Relaxed structures: amorphous W69Cu22Ta9

A learned potential made each cell by melting and quenching, and DFT then relaxed it at 0 K.

A cell of the glass, with its volume free (Cu21Ta9W67), relaxed in r2SCAN:
97
Lattice="11.4943 0 0 0 11.4943 0 0 0 11.4943" pbc="T T T"
W 6.515 10.782 0.04
W 0.757 6.475 0.276
W 3.046 5.035 0.409
W 10.633 10.887 0.411
W 4.317 0.745 0.54
Cu 0.459 3.946 0.45
Ta 7.89 6.498 0.485
W 1.038 9.126 0.712
W 3.903 9.596 0.717
W 6.97 1.799 1.015
W 10.009 8.064 1.03
Cu 0.487 1.707 1.073
W 9.522 2.782 1.092
W 4.945 7.064 1.174
Cu 5.782 4.698 1.409
W 6.843 8.713 1.607
Ta 2.861 2.717 1.788
Cu 1.764 11.39 1.844
W 10.211 5.219 1.982
Cu 2.527 7.224 2.014
Ta 8.652 10.452 2.339
W 7.865 4.115 2.666
Cu 10.613 0.729 2.809
W 1.303 4.87 2.819
W 5.401 2.642 2.928
Cu 11.135 9.816 2.882
Ta 6 11.233 2.929
W 0.135 7.282 3.024
Cu 8.311 1.397 3.13
Cu 2.053 9.367 3.088
Ta 3.961 5.336 3.297
W 8.914 7.324 3.317
W 4.456 8.603 3.307
Cu 1.195 1.987 3.439
W 6.507 6.423 3.37
W 3.515 0.357 3.573
W 10.48 3.19 3.826
Cu 0.906 11.298 4.327
W 7.06 9.013 4.419
W 3.215 3.19 4.766
W 2.049 6.89 4.76
W 9.153 5.16 4.913
W 7.785 2.825 5.059
W 9.585 9.661 5.081
W 5.499 1.516 5.234
W 5.945 4.659 5.292
Cu 10.636 7.287 5.441
W 9.811 0.966 5.484
W 4.983 7.308 5.47
Ta 4.723 10.26 5.524
W 2.242 9.398 5.631
Cu 0.62 2.074 5.692
W 0.456 4.928 5.706
W 7.47 11.224 5.855
W 7.914 7.142 6.148
W 2.891 1.03 6.258
W 3.311 5.411 6.425
W 0.014 10.761 6.607
W 10.101 3.226 6.892
Cu 7.83 4.626 7.149
W 4.93 3.034 7.234
W 7.595 1.89 7.441
W 1.95 3.43 7.42
W 0.572 8.185 7.376
W 6.228 8.819 7.373
Cu 5.307 0.243 7.522
W 10.228 5.855 7.597
W 3.426 7.997 7.62
W 9.377 9.012 7.62
W 5.627 6.09 7.828
W 2.434 10.567 7.965
W 9.546 0.489 8.328
W 0.734 1.256 8.255
W 7.365 10.672 8.751
W 3.601 1.485 9.011
Cu 6.649 3.815 9.025
Ta 1.262 5.932 8.979
Ta 8.061 6.794 8.988
Cu 11.278 3.7 9.134
W 3.747 4.518 9.073
W 11.289 10.352 9.363
Cu 8.975 2.896 9.533
W 4.49 10.33 9.62
W 6.176 1.353 9.769
W 10.644 7.797 9.834
W 1.821 8.713 9.805
W 3.661 7.114 10.317
W 6.106 8.299 10.251
W 1.989 2.878 10.362
Cu 10.923 1.617 10.455
W 5.7 5.603 10.519
Ta 1.904 0.047 10.741
W 10.058 5.326 10.722
W 8.646 9.369 10.695
Cu 8.653 0.661 10.825
W 4.873 3.106 11.136
Cu 7.6 3.955 11.241

A cell of the glass, with its volume free (Cu23Ta9W71), relaxed in r2SCAN:
103
Lattice="11.6972 0 0 0 11.6972 0 0 0 11.6972" pbc="T T T"
Cu 1.634 8.628 0.001
W 5.222 10.72 0.222
W 9.405 3.708 0.282
Ta 11.351 1.599 0.586
W 7.565 5.696 0.565
W 5.962 7.889 0.624
W 7.732 10.16 0.777
W 0.459 4.167 0.873
W 10.294 8.561 0.998
W 2.799 2.008 1.083
W 8.742 1.206 1.172
W 2.979 4.557 1.42
W 3.464 7.054 1.398
W 0.758 6.777 1.517
Cu 5.128 3.027 1.679
Cu 10.251 11.033 1.729
W 6.358 0.832 1.94
W 1.487 11.646 1.878
W 9.752 5.782 2.157
Ta 3.363 9.561 2.178
Cu 5.505 5.332 2.302
W 8.002 7.955 2.406
W 7.6 3.63 2.519
W 0.551 9.392 2.524
W 10.227 3.162 2.826
W 5.94 9.917 2.798
W 1.204 2.362 3.15
Cu 8.236 10.93 3.219
W 3.975 0.498 3.309
W 0.733 5.021 3.391
Cu 9.856 9.349 3.553
Cu 11.161 7.309 3.714
Ta 5.216 7.428 3.702
Cu 3.249 5.73 3.809
W 3.555 3.217 3.851
W 10.99 0.269 3.976
W 8.6 1.532 4.047
W 7.823 5.816 4.031
Cu 6.007 2.314 4.097
W 2.096 8 4.165
W 2.004 11.041 4.529
Cu 6.196 11.609 4.632
W 7.444 8.904 4.905
Cu 10.301 5.174 4.956
Ta 5.48 4.882 5.141
W 4.364 9.536 5.077
Cu 11.643 9.481 5.095
W 11.325 2.611 5.24
W 8.071 3.56 5.601
W 1.503 4.447 5.676
W 9.653 7.74 5.73
W 2.494 1.838 5.779
W 9.33 10.694 5.854
W 0.46 6.974 6.164
Cu 0.23 0.017 6.341
Cu 7.396 0.972 6.302
W 3.289 6.813 6.315
W 5.328 2.397 6.546
Cu 4.131 11.614 6.467
W 5.866 7.307 6.636
W 1.989 9.386 6.654
W 9.81 1.472 6.889
W 6.494 10.226 6.864
W 8.269 5.868 6.968
W 3.48 3.967 7.309
W 10.268 4.123 7.518
Cu 6.169 4.79 7.636
W 11.037 9.264 7.651
Cu 2.074 11.674 7.799
Ta 0.798 2.427 7.926
W 8.402 8.524 7.939
W 4.318 9.088 7.922
W 1.307 5.277 8.186
W 7.721 2.644 8.29
W 8.466 11.422 8.331
W 5.79 0.553 8.447
Cu 3.464 1.702 8.509
W 10.639 6.595 8.537
W 1.763 7.738 8.684
W 4.035 6.094 8.806
W 11.193 11.638 8.848
W 5.274 3.364 9.405
Cu 1.625 10.039 9.485
Cu 3.864 11.077 9.542
W 6.463 6.803 9.566
W 8.528 4.841 9.653
W 9.761 1.972 9.844
Ta 6.611 9.668 9.786
W 11.472 3.961 10.009
W 2.635 3.671 10.142
Cu 11.295 8.46 10.21
Ta 1.59 1.12 10.386
Ta 3.987 8.342 10.577
W 9.471 10.564 10.644
Ta 7.267 0.819 10.663
W 2.042 6.117 10.841
W 8.552 7.844 10.856
W 4.666 1.517 11.06
W 4.917 5.353 11.325
W 10.523 6.111 11.272
W 0.195 10.699 11.518
Cu 6.789 3.241 11.584
Cu 2.789 10.827 11.578

A cell of the glass, with its volume free (Cu21Ta9W67), relaxed in r2SCAN:
97
Lattice="11.4842 0 0 0 11.4842 0 0 0 11.4842" pbc="T T T"
Cu 8.84 0.544 0.178
Ta 0.059 2.384 0.171
W 4.427 4.352 0.154
W 7.375 7.638 0.498
Cu 11.086 9.165 0.555
W 4.047 11.157 0.736
W 6.391 1.901 0.973
W 7.158 4.711 1.037
Cu 10.004 7.056 0.986
Cu 8.647 9.74 1.023
W 3.092 2.18 1.095
Cu 1.07 7.29 1.348
W 10.189 4.537 1.406
Ta 1.708 4.505 1.502
W 1.478 0.296 1.733
W 5.365 6.709 1.73
Cu 3.242 8.563 1.819
W 8.973 2.372 2.085
W 5.698 9.632 2.097
W 10.324 11.442 2.246
Cu 1.104 9.479 2.602
W 7.565 0.117 2.661
Ta 4.467 3.747 2.8
W 8.487 5.977 2.898
W 3.068 6.213 2.98
Ta 10.179 8.691 3.03
W 0.266 2.645 3.093
W 5.089 0.993 3.232
W 11.437 5.911 3.31
W 7.515 8.32 3.379
W 7.024 3.37 3.57
Cu 2.704 1.725 3.735
W 3.463 10.417 3.658
W 0.314 0.175 4.233
W 4.727 7.966 4.209
W 9.842 4.209 4.441
W 9.405 1.444 4.544
W 2.003 4.311 4.531
W 1.479 7.741 4.495
Cu 5.991 10.277 4.612
Cu 4.917 5.399 4.714
W 8.668 10.375 4.995
W 7.339 5.788 5.227
W 6.765 1.131 5.274
Ta 9.725 7.249 5.418
Cu 11.112 9.461 5.433
Cu 1.913 10.177 5.62
Ta 4.476 3.071 5.725
W 4.157 0.268 6.028
W 1.779 1.422 6.024
Cu 7.981 3.223 5.993
W 7.047 8.399 6.077
W 2.928 6.374 6.201
W 0.279 5.525 6.263
W 10.904 2.674 6.406
W 4.277 9.142 6.562
Cu 9.298 5.029 6.927
Cu 11.169 11.415 6.898
W 8.662 0.798 7.133
W 2.01 3.754 7.218
W 5.36 6.742 7.174
W 6.517 10.715 7.242
W 1.071 8.284 7.283
W 9.307 9.29 7.449
W 6.026 2.115 7.73
W 6.755 4.661 7.721
Cu 8.029 6.883 8.012
W 2.134 10.718 8.062
W 3.455 1.756 8.197
W 10.597 6.829 8.29
Cu 0.901 1.702 8.46
W 8.642 3.07 8.466
W 4.108 4.893 8.643
W 1.668 5.959 8.724
W 11.082 3.986 8.787
W 3.495 7.974 8.857
W 6.523 8.769 8.922
W 11.331 9.907 9.124
W 4.472 10.829 9.209
W 10.142 1.101 9.28
W 8.453 10.431 9.594
Cu 7.279 1.192 9.737
Ta 2.225 3.538 10.139
W 6.452 3.623 10.116
Ta 5.884 6.343 10.151
W 9.38 8.128 10.221
W 8.817 5.577 10.319
Cu 0.627 7.748 10.258
Cu 4.752 1.65 10.448
W 2.17 0.745 10.491
W 0.079 5.392 10.871
Ta 2.126 9.608 10.936
W 8.888 2.983 11.034
W 2.98 6.525 11.187
W 4.764 8.659 11.179
Cu 11.256 11.319 11.249
W 6.432 10.816 11.307

A cell of the glass, with its volume free (Cu23Ta9W71), relaxed in r2SCAN:
103
Lattice="11.7027 0 0 0 11.7027 0 0 0 11.7027" pbc="T T T"
W 1.715 2.646 0.133
Cu 6.425 4.159 0.092
Cu 9.863 7.055 0.147
W 10.971 4.637 0.549
W 8.725 9.588 0.534
W 3.231 7.325 0.667
Cu 3.312 0.679 0.805
W 10.959 1.777 0.885
W 5.72 6.59 1.087
W 0.577 7.341 1.239
W 3.691 4.772 1.296
W 8.623 3.55 1.501
W 8.781 0.604 1.698
W 11.121 10.571 1.727
W 6.123 1.871 1.827
Ta 6.501 10.938 1.824
W 8.167 6.05 1.919
W 1.93 9.647 1.976
Cu 9.918 8.121 2.171
Cu 3.621 2.486 2.308
W 1.172 4.126 2.318
Cu 7.185 8.432 2.345
W 1.287 1.19 2.447
W 4.554 8.827 2.367
Ta 5.981 4.371 2.846
Ta 3.854 11.407 3.101
W 10.508 3.266 3.313
W 10.947 5.95 3.274
Cu 4.322 6.431 3.255
W 1.93 6.831 3.318
W 8.796 10.034 3.465
W 11.675 8.982 3.791
Ta 10.401 0.544 3.906
W 7.9 2.225 3.889
Cu 3.315 4.342 3.933
W 8.138 4.853 4.407
W 6.418 7.061 4.381
W 9.25 7.449 4.506
W 5.831 10.011 4.501
W 1.297 11.314 4.463
W 5.695 1.061 4.688
W 3.178 1.85 4.732
W 3.002 8.887 4.67
W 0.596 2.377 5.019
Cu 1.163 4.914 4.964
W 8.386 0.019 5.621
W 5.468 4.096 5.583
W 0.466 7.322 5.675
Ta 3.466 6.248 5.814
W 9.59 2.638 5.944
W 10.45 5.165 5.878
W 7.601 8.877 5.937
Cu 10.281 9.434 5.944
W 3.756 11.082 6.044
W 1.177 9.9 6.513
W 11.015 0.35 6.597
W 2.747 3.691 6.63
W 7.056 2.277 6.768
W 4.83 8.77 6.791
Cu 7.918 4.698 7.01
W 6.167 6.556 6.971
W 1.831 0.989 7.184
W 4.456 1.624 7.244
W 6.433 11.245 7.228
W 8.985 7.195 7.354
Cu 2.454 7.89 7.507
W 11.656 3.012 7.613
W 0.915 5.638 7.766
W 8.962 10.328 7.911
W 5.276 4.142 8.06
W 11.494 8.035 8.172
W 8.926 1.241 8.513
W 9.971 5.023 8.515
Cu 3.344 5.788 8.469
W 6.848 8.641 8.688
W 11.415 10.658 8.793
W 2.29 10.138 8.948
W 2.691 3.28 9.161
Cu 7.683 3.566 9.188
W 4.89 10.544 9.201
W 5.887 1.68 9.341
Cu 7.014 5.918 9.303
W 0.41 1.404 9.584
Ta 4.574 7.618 9.734
W 3.174 0.836 9.835
Cu 0.348 4.046 9.881
Cu 1.927 7.65 9.872
W 9.277 8.594 9.857
Ta 7.388 11.029 10.142
Cu 11.423 6.447 10.212
W 9.915 2.925 10.381
Cu 4.593 5.074 10.495
W 9.937 11.53 10.882
Cu 8.635 5.104 10.996
Ta 0.001 9.102 10.987
Ta 1.923 5.404 11.123
Cu 7.55 7.254 11.178
W 7.68 1.811 11.304
Cu 5.307 0.194 11.442
Cu 4.437 2.675 11.428
W 3.35 9.952 11.436
W 1.097 11.533 11.519
W 5.834 9.07 11.602

A cell of the glass, with its volume free (Cu21Ta9W67), relaxed in r2SCAN:
97
Lattice="11.4926 0 0 0 11.4926 0 0 0 11.4926" pbc="T T T"
W 9.348 2.514 0.089
Ta 2.511 7.884 0.064
W 6.629 1.923 0.223
W 11.14 0.305 0.271
W 9.175 7.058 0.378
W 0.277 6.099 0.635
Cu 0.063 8.792 0.604
Ta 4.142 0.797 0.755
Cu 5.442 4.293 0.869
W 1.997 10.598 1.064
W 2.703 4.921 1.298
W 8.702 0.189 1.638
W 1.742 1.792 1.67
W 9.718 4.747 1.704
W 4.428 9.622 1.781
W 7.194 6.067 1.973
W 4.554 6.821 1.958
W 7.19 8.861 1.95
Cu 9.842 9.032 2.179
W 10.622 2.294 2.303
Cu 5.044 2.424 2.315
W 7.615 3.14 2.441
W 1.911 7.244 2.578
W 6.376 0.208 2.814
Cu 10.799 6.902 2.834
W 0.759 4.41 2.971
Ta 11.294 11.139 2.977
Cu 1.949 9.575 3.349
W 5.21 4.702 3.535
Ta 3.687 0.065 3.582
W 2.995 3.044 3.647
Cu 3.964 8.29 3.96
W 8.59 10.27 3.954
W 8.978 1.575 4.183
Cu 6.076 7.078 4.196
Ta 8.63 7.604 4.224
W 7.988 4.99 4.362
W 0.57 1.786 4.455
W 2.882 5.729 4.461
W 6.103 2.48 4.641
Cu 10.296 3.88 4.619
W 11.04 8.914 4.727
W 6.076 9.6 4.807
W 0.072 6.13 5.157
Cu 1.891 8 5.207
Cu 1.369 10.837 5.194
W 7.321 0.459 5.741
W 10.401 11.247 5.774
Ta 2.758 1.36 5.864
Cu 4.013 3.638 5.925
W 1.374 3.895 5.883
W 3.571 9.681 6.078
W 6.07 4.947 6.301
W 4.436 7.147 6.268
Cu 8.452 3.409 6.372
W 4.937 0.242 6.596
W 7.397 7.175 6.554
Cu 10.78 2.611 6.667
W 8.29 9.586 6.66
Cu 10.244 7.702 6.971
W 1.51 6.488 7.229
W 0.865 9.361 7.283
W 6.228 2.467 7.389
W 10.52 5.136 7.53
W 0.721 0.584 7.6
W 9.121 1.038 7.552
W 5.405 9.386 7.881
W 3.602 5.086 8.074
W 3.381 2.333 8.222
Cu 3.026 11.035 8.22
Cu 7.909 5.034 8.265
Cu 6.956 11.442 8.272
W 1.018 3.59 8.565
W 5.852 6.818 8.561
W 10.075 10.064 8.563
Ta 3.155 8.11 8.854
W 8.844 7.278 9.168
W 8.074 2.696 9.319
Cu 7.461 9.352 9.282
W 10.791 1.731 9.467
W 5.654 3.991 9.458
W 11.417 7.596 9.54
W 5.099 0.946 9.605
Ta 0.985 10.101 9.898
W 1.705 5.647 10.006
W 10.093 4.913 10.148
W 1.991 1.076 10.225
W 8.548 0.261 10.251
W 3.773 10.241 10.51
Cu 7.013 6.18 10.644
W 3.294 3.308 10.659
W 4.314 5.911 10.723
Ta 5.605 8.257 11.067
W 9.134 9.516 11.195
W 0.497 3.35 11.43
Cu 7.718 4.31 11.49
W 6.418 10.753 11.47

A cell of the glass, with its volume free (Cu23Ta9W71), relaxed in r2SCAN:
103
Lattice="11.7084 0 0 0 11.7084 0 0 0 11.7084" pbc="T T T"
Cu 11.271 2.545 0.105
Cu 7.501 4.052 0.148
W 4.72 0.654 0.444
W 7.721 0.378 0.524
Ta 3.706 7.699 0.592
W 10.422 0.195 0.752
Cu 5.286 4.846 0.818
Ta 6.138 9.492 0.76
Cu 10.041 4.677 1.005
Cu 9.026 2.608 1.341
W 1.423 9.705 1.421
Cu 3.524 3.024 1.527
W 1.037 4.012 1.498
W 10.667 8.864 1.459
W 1.067 6.855 1.651
W 8.113 7.85 1.892
W 1.575 1.12 2.014
W 6.298 2.451 2.003
W 3.837 10.462 2.043
Cu 7.568 5.021 2.276
W 8.563 10.409 2.347
W 3.257 5.524 2.409
W 5.751 6.795 2.358
W 10.153 6.592 2.745
W 6.093 11.528 2.763
Ta 11.138 2.322 3.144
W 11.101 11.03 3.113
W 8.418 1.331 3.318
W 3.831 1.279 3.386
Cu 9.532 4.199 3.366
W 3.424 8.376 3.483
W 0.388 5.273 3.736
W 0.592 8.413 3.791
W 6.242 8.871 3.839
W 2.212 3.361 3.875
W 4.881 3.787 3.935
W 1.966 10.823 4.046
Cu 7.826 6.53 4.23
W 9.456 8.659 4.383
W 7.461 3.756 4.698
W 2.622 6.333 4.751
W 7.782 10.808 4.821
W 6.044 1.428 4.948
Cu 10.151 0.596 5.033
W 0.931 1.345 5.12
Ta 5.435 6.16 5.097
Ta 4.477 10.793 5.174
Cu 9.843 5.759 5.294
W 9.871 3.145 5.832
Ta 11.555 10.145 5.815
W 0.27 6.981 5.923
W 0.573 3.959 6.145
W 3.754 1.799 6.237
W 2.263 9.062 6.235
W 8.146 1.244 6.449
W 3.256 4.344 6.393
W 7.339 8.145 6.507
W 4.744 8.395 6.505
W 5.878 3.667 6.741
Cu 9.245 10.559 6.833
W 7.964 5.45 7.035
W 9.815 7.948 7.101
W 6.55 10.645 7.113
W 1.958 11.597 7.088
Cu 2.819 6.723 7.188
W 10.887 1.017 7.454
W 1.741 2.422 7.929
W 10.575 5.5 7.947
W 5.466 6.262 7.902
W 5.951 1.363 8.07
W 4.156 10.516 8.08
W 8.503 3.024 8.242
Cu 0.68 7.914 8.234
Cu 10.769 10.1 8.609
Cu 8.203 9.502 8.704
W 4.044 3.613 8.793
Ta 1.59 5.221 8.784
W 11.211 3.148 9.09
Ta 8.771 0.303 9.192
W 8.12 7.009 9.225
W 1.658 10.153 9.227
W 3.255 7.975 9.252
W 3.546 0.989 9.533
W 6.485 4.396 9.479
W 5.87 8.464 9.461
W 0.344 0.722 9.767
Cu 10.568 7.836 9.76
W 6.232 11.083 10.048
W 9.146 4.871 10.074
Cu 4.701 6.052 10.307
W 6.64 1.969 10.488
Cu 9.232 2.225 10.733
W 1.903 2.784 10.843
W 3.802 10.046 10.849
W 0.058 5.299 10.907
Cu 11.382 10.08 10.94
W 1.22 7.859 10.976
Cu 4.543 3.113 11.154
Ta 8.687 9.52 11.208
Cu 2.018 0.01 11.549
W 2.724 5.183 11.45
W 6.857 6.765 11.517
Cu 9.579 6.879 11.706
